Relaxed structures from a DFT study of one Sc atom on free-standing monolayer 1H-NbS2 with one S vacancy in the upper face

They can include metastable forms and reference structures, such as a clean host or a free molecule. Learned potentials proposed many of the starting structures, and made any amorphous part.

A slab (Nb16S31Sc), relaxed in rev-vdW-DF2:
48
Lattice="13.3287 0 0 -6.6643 11.543 0 0 0 17" pbc="T T F"
S 3.392 0.005 6.323
S 1.684 2.937 6.31
S 4.962 8.616 6.308
S 8.357 8.603 6.322
S 9.956 0.046 6.428
S 5.025 2.892 6.372
S 11.603 2.898 6.429
S 6.673 5.746 6.372
S -0.016 5.754 6.382
S 3.337 5.769 6.389
S -1.663 8.656 6.397
S 1.673 8.68 6.381
S 6.685 0.019 6.462
S 8.335 2.884 6.482
S 9.991 5.744 6.462
S 0.002 -0.001 6.906
Nb 1.869 1.094 7.868
Nb 0.021 3.849 7.944
Nb 3.347 3.833 7.931
Nb 1.655 6.74 7.929
Nb 5.018 6.729 7.93
Nb 6.652 9.377 7.866
Nb -3.353 9.632 7.921
Nb 3.343 9.601 7.943
Nb 4.983 1.013 7.971
Nb 8.32 0.967 8.044
Nb 11.506 1.053 7.991
Nb 6.623 3.872 7.959
Nb 9.986 3.854 8.045
Nb -1.646 6.733 7.972
Nb 8.279 6.722 7.971
Nb 0.011 9.601 7.972
S 1.673 2.882 9.513
S 4.97 2.91 9.538
S 0.029 5.774 9.518
S 3.332 5.772 9.477
S 6.63 5.784 9.538
S 1.679 8.632 9.518
S -5.014 8.692 9.509
S -1.694 8.674 9.518
S 5.006 8.654 9.512
S -3.369 11.54 9.509
S -1.53 2.946 9.618
S 8.184 2.97 9.623
S -3.339 5.807 9.553
S 3.348 11.394 9.617
S -0.034 11.532 9.553
Sc 9.968 1.94 10.692

A slab (Nb16S31Sc), relaxed in rev-vdW-DF2:
48
Lattice="13.3287 0 0 -6.6643 11.543 0 0 0 17" pbc="T T F"
S 6.659 11.522 6.544
S 3.361 0.004 6.574
S 9.957 0.004 6.572
S -1.677 2.952 6.607
S 1.674 2.951 6.609
S -4.982 8.645 6.57
S 4.979 8.644 6.573
S -1.654 8.661 6.639
S 1.653 8.661 6.639
S 6.661 0.024 6.705
S 4.995 2.903 6.679
S 8.317 2.904 6.682
S -3.337 5.79 6.687
S 0.001 5.774 6.655
S 3.333 5.791 6.687
S 6.66 5.767 6.664
Nb 1.64 0.988 8.015
Nb 11.68 0.991 8.014
Nb 6.668 9.571 8.061
Nb 4.951 0.982 8.23
Nb 8.388 0.981 8.231
Nb 9.997 3.847 8.227
Nb 0.002 3.858 8.218
Nb 3.328 3.857 8.233
Nb -1.635 6.748 8.226
Nb 1.635 6.748 8.227
Nb 5.023 6.767 8.222
Nb 8.301 6.768 8.218
Nb -3.349 9.635 8.154
Nb 0.005 9.588 8.229
Nb 3.353 9.632 8.156
Nb 6.655 3.877 8.252
S 3.165 0.002 9.722
S 10.156 0 9.724
S -5.053 8.753 9.728
S 5.05 8.758 9.73
S 6.662 0.017 9.766
S 1.689 2.851 9.803
S 4.99 2.892 9.803
S 8.326 2.894 9.798
S 11.635 2.851 9.8
S -0.002 5.753 9.806
S 3.346 5.806 9.774
S 6.662 5.8 9.802
S 9.976 5.802 9.767
S -1.713 8.693 9.776
S 1.71 8.695 9.779
Sc -0.003 1.278 10.456

A slab (Nb16S31Sc), relaxed in rev-vdW-DF2:
48
Lattice="13.3287 0 0 -6.6643 11.543 0 0 0 17" pbc="T T F"
Sc 5.104 10.648 6.345
S 9.88 0.064 7.366
S -1.66 2.901 7.398
S 4.992 8.528 7.359
S 1.645 8.648 7.422
S -4.983 8.658 7.396
S 3.361 0.023 7.456
S 6.628 0.028 7.493
S 1.701 2.9 7.454
S 4.994 2.884 7.475
S 8.304 2.906 7.477
S 3.336 5.729 7.492
S 6.668 5.745 7.475
S 0.01 5.756 7.462
S 9.988 5.768 7.471
S -1.676 8.679 7.458
S 0.115 0.066 7.642
Nb 8.318 0.976 9.043
Nb 11.567 1.034 8.977
Nb 0.007 3.813 9.013
Nb 10.009 3.812 9.016
Nb 1.679 6.749 9.026
Nb 5.001 6.723 9.039
Nb -1.649 6.751 9.015
Nb 8.302 6.767 9.014
Nb 6.674 9.498 8.974
Nb -3.359 9.638 9.016
Nb 0.018 9.623 9.026
Nb 3.304 9.603 8.96
Nb 1.802 1.04 9.055
Nb 4.97 1.01 9.071
Nb 3.356 3.807 9.071
Nb 6.629 3.833 9.052
S 5.012 8.707 10.547
S 3.38 11.534 10.544
S 6.663 0.003 10.596
S 11.678 2.845 10.582
S 1.645 2.882 10.634
S 8.338 2.893 10.593
S 0 5.755 10.573
S 3.334 5.776 10.596
S 6.671 5.783 10.594
S 9.985 5.769 10.553
S -1.68 8.67 10.58
S 1.699 8.68 10.57
S 8.298 8.694 10.584
S -3.35 11.527 10.636
S 5.011 2.896 10.655

A slab (Nb16S31Sc), relaxed in rev-vdW-DF2:
48
Lattice="13.3287 0 0 -6.6643 11.543 0 0 0 17" pbc="T T F"
Sc 1.538 0.889 6.252
S 1.674 2.916 7.538
S 11.649 2.883 7.547
S 8.325 8.649 7.545
S -3.304 11.537 7.539
S 6.663 0.012 7.618
S 4.995 2.885 7.587
S 8.316 2.886 7.59
S -0.009 5.764 7.605
S 3.342 5.766 7.617
S 6.656 5.765 7.589
S 9.971 5.758 7.621
S 4.986 8.644 7.56
S -1.68 8.656 7.599
S 1.662 8.661 7.598
S 3.313 11.538 7.567
S 6.609 11.512 7.763
Nb 6.659 9.471 9.149
Nb 1.747 1.013 9.197
Nb 5.001 0.993 9.176
Nb 8.358 0.986 9.168
Nb 11.532 1.029 9.154
Nb -0.038 3.831 9.15
Nb 3.357 3.837 9.176
Nb 6.659 3.85 9.156
Nb 9.993 3.802 9.162
Nb -1.669 6.737 9.17
Nb 1.665 6.739 9.174
Nb 5.029 6.752 9.167
Nb 8.284 6.755 9.159
Nb -3.364 9.596 9.154
Nb -0.002 9.608 9.173
Nb 3.342 9.616 9.155
S 6.664 0.011 10.72
S -1.647 2.865 10.745
S 1.648 2.877 10.725
S 5 2.889 10.741
S 8.315 2.893 10.727
S -0.005 5.745 10.72
S 3.344 5.769 10.721
S 6.661 5.76 10.728
S 9.971 5.761 10.695
S -5.007 8.684 10.744
S -1.692 8.667 10.729
S 1.675 8.669 10.735
S 5.013 8.683 10.748
S -3.351 11.533 10.724
S 3.356 11.542 10.745

A slab (Nb16S31Sc), relaxed in rev-vdW-DF2:
48
Lattice="13.3287 0 0 -6.6643 11.543 0 0 0 17" pbc="T T F"
Sc -0.003 1.802 6.346
S 1.774 2.962 7.362
S 11.55 2.962 7.363
S -0.001 5.8 7.421
S -3.327 11.535 7.396
S 3.323 11.535 7.396
S 6.662 0.015 7.469
S 5.022 2.901 7.472
S 8.299 2.904 7.475
S 3.37 5.794 7.489
S 6.662 5.781 7.473
S 9.954 5.795 7.491
S 5.004 8.625 7.454
S 8.323 8.626 7.456
S -1.688 8.661 7.459
S 1.685 8.661 7.458
S 6.664 11.414 7.645
Nb 1.775 1.019 8.976
Nb 4.957 0.977 9.012
Nb 8.368 0.974 9.013
Nb 11.551 1.017 8.975
Nb -0.003 3.886 8.96
Nb 3.345 3.857 9.039
Nb 9.979 3.856 9.04
Nb -1.66 6.719 9.024
Nb 1.661 6.721 9.024
Nb -3.364 9.637 9.015
Nb 0 9.603 9.013
Nb 3.365 9.637 9.012
Nb 6.658 3.89 9.051
Nb 5.043 6.736 9.07
Nb 8.273 6.736 9.069
Nb 6.663 9.467 9.056
S -1.635 2.855 10.544
S 1.631 2.856 10.546
S 3.286 0.014 10.582
S 6.66 0.017 10.551
S 10.039 0.012 10.58
S 4.993 2.879 10.594
S 8.328 2.881 10.59
S -0.001 5.739 10.569
S -3.335 5.777 10.594
S 3.329 5.773 10.596
S -4.992 8.684 10.635
S -1.683 8.669 10.575
S 1.681 8.67 10.574
S 4.989 8.681 10.633
S 6.661 5.76 10.654

A slab (Nb16S31Sc), relaxed in rev-vdW-DF2:
48
Lattice="13.3287 0 0 -6.6643 11.543 0 0 0 17" pbc="T T F"
S 6.661 5.742 6.347
S 4.992 2.861 6.405
S 8.328 2.863 6.409
S -0.003 5.72 6.43
S 3.328 5.755 6.403
S 9.993 5.758 6.406
S -4.994 8.667 6.363
S -1.684 8.652 6.423
S 1.68 8.652 6.425
S 4.988 8.665 6.365
S -3.379 11.539 6.417
S -0.005 11.541 6.448
S 3.374 11.537 6.418
S -1.635 2.836 6.455
S 1.63 2.838 6.453
Nb 6.658 3.871 7.949
Nb 5.043 6.721 7.929
Nb 8.273 6.721 7.93
Nb 6.662 9.448 7.943
Nb 1.773 1 8.023
Nb 4.956 0.959 7.986
Nb 8.367 0.955 7.986
Nb 11.55 0.997 8.023
Nb 3.344 3.838 7.96
Nb 9.978 3.838 7.96
Nb -0.004 3.867 8.039
Nb -1.661 6.703 7.975
Nb 1.659 6.704 7.974
Nb -3.365 9.618 7.984
Nb -0.002 9.582 7.986
Nb 3.363 9.618 7.987
S 6.663 11.396 9.354
S 5.021 2.883 9.527
S 8.298 2.886 9.524
S 3.37 5.776 9.509
S 6.662 5.763 9.524
S 9.953 5.777 9.507
S -1.69 8.644 9.541
S 1.684 8.643 9.541
S 5.002 8.608 9.546
S 8.323 8.608 9.545
S -0.004 11.538 9.53
S 1.774 2.943 9.638
S 11.548 2.942 9.637
S -0.003 5.781 9.578
S -3.327 11.517 9.602
S 3.321 11.518 9.603
Sc -0.004 1.786 10.653

A slab (Nb16S31Sc), relaxed in rev-vdW-DF2:
48
Lattice="13.3287 0 0 -6.6643 11.543 0 0 0 17" pbc="T T F"
S 1.978 2.896 5.917
S 0.108 6.168 6.134
S -3.06 11.467 6.155
S 5.083 2.936 6.325
S 8.437 3.167 6.326
S 0.06 11.411 6.286
S 3.445 5.854 6.428
S -4.961 8.61 6.436
S -1.566 8.704 6.412
S -3.293 5.781 6.527
S 6.674 5.9 6.474
S 4.938 8.768 6.744
S 1.928 8.865 6.718
S -1.655 2.99 6.819
S 13.315 0.011 7.079
Nb 0.387 4.111 7.183
Nb 2.064 0.986 7.548
Nb 8.077 1.237 7.595
S 10.252 0.168 7.846
Nb 5.092 1.028 7.896
Nb 3.357 3.824 7.865
Nb 6.626 3.941 7.943
Nb -3.256 9.628 7.938
Nb 1.758 6.745 7.988
Nb -1.615 6.812 7.956
Nb 5.02 6.711 8.123
Nb 8.377 6.75 8.08
Nb 6.811 9.395 8.092
Nb 0.042 9.619 8.077
Nb 9.91 3.959 8.235
Sc 12.347 1.614 8.704
Nb 3.377 9.394 8.709
S 1.331 2.765 9.116
S 0.001 5.541 9.247
S 3.333 0.085 9.395
S 6.896 0.096 9.528
S 4.947 2.887 9.49
S 8.131 2.95 9.554
S 3.309 5.648 9.555
S 6.69 5.747 9.626
S -4.833 8.697 9.648
S -1.653 8.673 9.573
S -3.233 5.855 9.662
S 1.476 8.436 9.792
S 5.317 8.536 9.869
Nb 9.403 0.845 10.009
S 10.979 2.624 10.43
S 3.397 10.508 11.083

A slab (Nb16S31Sc), relaxed in rev-vdW-DF2:
48
Lattice="13.3287 0 0 -6.6643 11.543 0 0 0 17" pbc="T T F"
S 5.021 2.908 6.346
S 6.672 0.014 6.405
S -1.641 2.856 6.419
S 1.654 2.894 6.366
S 8.348 2.904 6.408
S -3.334 5.781 6.448
S 0.01 5.766 6.426
S 3.343 5.787 6.403
S 6.681 5.794 6.405
S -5.02 8.704 6.417
S -1.672 8.68 6.422
S 1.708 8.69 6.43
S -3.339 11.538 6.364
S 10.054 0.002 6.455
S 5.021 8.717 6.453
Nb 4.98 1.022 7.929
Nb 1.811 1.053 7.944
Nb 3.365 3.819 7.929
Nb 6.639 3.845 7.948
Nb 8.328 0.987 7.959
Nb 11.575 1.045 8.024
Nb 0.016 3.825 7.988
Nb 10.02 3.824 7.986
Nb 5.011 6.732 7.96
Nb -1.637 6.758 7.986
Nb 1.687 6.758 7.974
Nb 8.311 6.775 7.986
Nb 6.684 9.512 8.024
Nb 0.028 9.634 7.975
Nb 3.313 9.616 8.039
Nb -3.349 9.652 7.984
S 0.125 0.078 9.357
S 3.37 0.035 9.545
S 6.637 0.039 9.507
S 1.71 2.911 9.546
S 5.003 2.896 9.525
S 8.313 2.917 9.523
S 3.346 5.741 9.509
S -3.331 5.78 9.53
S 0.021 5.767 9.541
S 6.677 5.756 9.527
S -1.667 8.689 9.541
S 9.888 0.074 9.636
S -1.651 2.912 9.603
S 5.001 8.539 9.638
S -4.974 8.67 9.602
S 1.655 8.659 9.578
Sc 5.114 10.658 10.654

A slab (Nb16S31Sc), relaxed in rev-vdW-DF2:
48
Lattice="13.3287 0 0 -6.6643 11.543 0 0 0 17" pbc="T T F"
S -3.219 6.025 6.169
S 5.278 8.516 6.201
S 1.442 8.491 6.295
S 8.199 2.563 6.399
S 6.763 5.588 6.367
S -4.947 8.762 6.426
S 3.304 5.604 6.459
S -1.666 8.753 6.496
S 3.245 0.038 6.641
S 4.943 2.788 6.558
S 0.043 5.564 6.633
S 0.053 11.502 6.712
S 1.545 2.753 6.785
S 11.705 2.751 7.12
Nb 9.738 4.039 7.365
Nb 3.367 9.105 7.414
S 3.411 11.504 7.596
Nb 5.067 6.557 7.896
Nb 8.337 6.754 7.88
Nb 6.666 3.704 8.043
Nb -1.586 6.812 7.974
Nb 1.745 6.643 8.072
Nb -0.046 9.543 8.14
Nb 6.781 9.486 8.053
Nb -3.355 9.642 8.124
Nb 4.981 0.924 8.187
Nb 3.363 3.805 8.163
Nb 1.739 0.91 8.355
Nb 8.055 0.987 8.542
Nb 0.128 3.869 8.507
S 12.877 0.158 9.048
Nb 10.956 2.024 9.33
S -3.282 5.713 9.297
S 5.042 8.431 9.389
S 8.74 3.172 9.464
S 6.752 5.713 9.496
S 1.928 8.784 9.47
S 3.438 5.761 9.626
S 8.306 8.552 9.617
S 5.073 2.874 9.708
S 0.054 5.957 9.742
S -1.695 8.591 9.668
S -3.315 11.49 9.816
S 1.833 2.84 9.897
Sc 4.031 10.534 9.904
S -0.179 11.369 9.866
S -1.139 3.248 10.724
S 9.386 0.709 10.831

A slab (Nb16S31Sc), relaxed in rev-vdW-DF2:
48
Lattice="13.3287 0 0 -6.6643 11.543 0 0 0 17" pbc="T T F"
S 5.323 8.488 5.989
S 1.376 8.428 6.124
S 8.171 2.542 6.234
S 6.761 5.646 6.195
S -3.155 5.925 6.167
S 3.26 5.619 6.319
S -4.852 8.597 6.296
S 4.856 2.74 6.36
S -1.661 8.633 6.42
S -3.378 11.494 6.482
S 0.049 11.466 6.54
S -0.007 5.481 6.665
S 1.433 2.743 6.754
Nb 3.357 9.048 7.136
S 3.414 11.426 7.165
Nb 9.598 4.009 7.333
S 11.587 2.699 7.661
Nb 5.046 6.575 7.739
Nb 6.528 3.791 7.801
Nb 6.844 9.381 7.836
Nb 8.337 6.656 7.851
Nb 4.993 0.886 8.024
Nb 3.348 3.797 8.004
Nb 1.724 6.669 7.961
Nb -1.586 6.761 8.017
Nb -0.036 9.525 7.996
Nb -3.324 9.565 8.017
Nb 1.837 0.865 8.203
Nb 8.17 0.968 8.288
Nb 0.171 3.905 8.652
S 13.068 0.003 8.866
S 4.987 8.522 9.18
S 1.972 8.85 9.256
S 8.22 3.129 9.372
S 10.061 5.511 9.375
S 6.648 5.728 9.389
S 5.03 2.869 9.521
S 3.434 5.764 9.471
S 8.304 8.503 9.509
Sc 4.126 10.777 9.455
S -1.65 8.623 9.612
S 0.14 6.052 9.742
S -3.253 11.436 9.696
S -0.071 11.439 9.676
S 1.937 2.745 9.826
Nb 10.66 3.046 9.827
S 9.661 0.969 10.639
S -0.787 3.415 11.011

A slab (Nb16S31Sc), relaxed in rev-vdW-DF2:
48
Lattice="13.3287 0 0 -6.6643 11.543 0 0 0 17" pbc="T T F"
Sc -5.106 10.643 6.347
S 3.453 0.058 7.362
S 1.662 2.898 7.396
S 8.34 8.524 7.362
S -1.643 8.644 7.423
S 4.986 8.655 7.396
S 6.701 0.024 7.49
S 9.968 0.024 7.46
S 5.023 2.903 7.469
S 8.333 2.885 7.475
S 11.628 2.899 7.46
S 6.663 5.742 7.469
S 9.994 5.728 7.49
S -0.008 5.753 7.459
S 3.343 5.766 7.467
S 1.679 8.674 7.459
S 13.214 0.067 7.645
Nb 1.768 1.029 8.973
Nb 5.012 0.975 9.038
Nb -0.002 3.808 9.013
Nb 3.327 3.808 9.01
Nb 6.691 3.833 9.049
Nb -1.671 6.743 9.025
Nb 1.655 6.74 9.012
Nb 8.326 6.715 9.038
Nb 5.03 6.758 9.01
Nb 6.657 9.498 8.973
Nb -3.3 9.601 8.962
Nb -0.011 9.62 9.025
Nb 3.366 9.642 9.013
Nb 8.349 1.01 9.071
Nb 11.53 1.039 9.059
Nb 9.964 3.808 9.071
S -5.011 8.7 10.544
S -3.376 11.533 10.544
S 6.66 -0.001 10.596
S 1.656 2.843 10.579
S -1.644 2.884 10.631
S 4.988 2.889 10.594
S -3.333 5.776 10.596
S 0.002 5.753 10.574
S 3.345 5.764 10.551
S 6.657 5.779 10.594
S -1.696 8.675 10.569
S 1.684 8.665 10.574
S 5.03 8.688 10.579
S 3.345 11.525 10.631
S 8.313 2.896 10.653

A slab (Nb16S31Sc), relaxed in rev-vdW-DF2:
48
Lattice="13.3287 0 0 -6.6643 11.543 0 0 0 17" pbc="T T F"
S 8.294 3.185 6.378
S -0.206 11.334 6.4
S -3.355 11.504 6.581
S 4.981 2.943 6.702
S 6.619 5.82 6.743
S -3.314 5.902 6.662
S -1.669 8.611 6.698
S 8.277 8.669 6.707
S 1.622 2.916 6.758
S 3.328 5.731 6.838
S 0.041 5.774 6.817
S 1.788 8.652 6.89
S 4.961 8.666 6.887
S 3.288 11.417 6.852
S 11.618 2.811 6.959
Nb 8.039 1.148 7.489
Nb 4.981 0.964 8.146
S 12.945 0.253 8.223
Nb 1.883 0.979 8.173
Nb 6.724 3.863 8.24
Nb 9.98 4.093 8.208
Nb -3.346 9.609 8.248
Nb -0.02 9.594 8.232
Nb 8.311 6.73 8.294
Nb -1.65 6.773 8.329
Nb 3.341 3.772 8.367
Nb 0.002 3.924 8.393
Nb 1.711 6.697 8.423
Nb 4.999 6.663 8.391
Nb 6.723 9.434 8.362
Nb 3.426 9.607 8.603
Nb 10.615 1.224 8.742
S 6.82 0.078 9.529
S 8.556 2.535 9.518
S 5.11 2.803 9.803
S -1.651 8.711 9.847
S -3.286 11.534 9.805
S 6.727 5.69 9.885
S 9.961 5.827 9.877
S -4.941 8.671 9.911
S 1.595 2.755 9.977
S 3.359 5.676 9.96
S -0.006 5.814 9.954
S 5.13 8.526 10.008
S 1.635 8.708 9.956
S -1.711 3.166 10.096
Sc -0.406 1.204 10.545
S 4.062 11.328 10.622

A slab (Nb16S31Sc), relaxed in rev-vdW-DF2:
48
Lattice="13.3287 0 0 -6.6643 11.543 0 0 0 17" pbc="T T F"
S -1.642 3.266 6.63
S 8.299 3.302 6.573
S -0.167 11.327 6.8
S 4.953 2.909 6.939
S 3.464 0.001 6.957
S 1.646 2.916 6.958
S 0.066 5.87 7.038
S 6.628 5.919 7.002
S -3.331 6.001 6.96
S 3.315 5.781 7.104
S -5.003 8.716 7.13
S -1.636 8.669 7.076
S -6.351 11.371 7.108
S 1.768 8.678 7.194
S 5.009 8.658 7.192
S 3.169 11.482 7.447
Sc 11.858 1.197 7.835
Nb 7.908 1.359 7.798
Nb 10.021 3.992 8.303
Nb 6.612 3.94 8.445
Nb 1.926 1.003 8.479
Nb 5.038 1.015 8.544
Nb -0.028 3.908 8.5
Nb 3.368 3.781 8.601
Nb -1.629 6.759 8.617
Nb 8.313 6.754 8.615
Nb -3.286 9.646 8.644
Nb 0.021 9.603 8.65
Nb 1.669 6.701 8.698
Nb 5.01 6.697 8.684
Nb 6.663 9.504 8.792
Nb 3.427 9.462 8.914
Nb 9.71 0.933 9.76
S 8.342 2.921 9.84
S 7.101 0.13 9.942
S 11.511 2.759 9.897
S 5.062 11.124 9.988
S 1.567 2.806 10.086
S 5.052 2.895 10.113
S 10.001 5.7 10.079
S 3.415 0.043 10.175
S -0.025 5.702 10.186
S 3.313 5.673 10.209
S 6.717 5.696 10.161
S -1.631 8.672 10.214
S 1.667 8.636 10.315
S -4.943 8.663 10.257
S 5.07 8.361 10.427
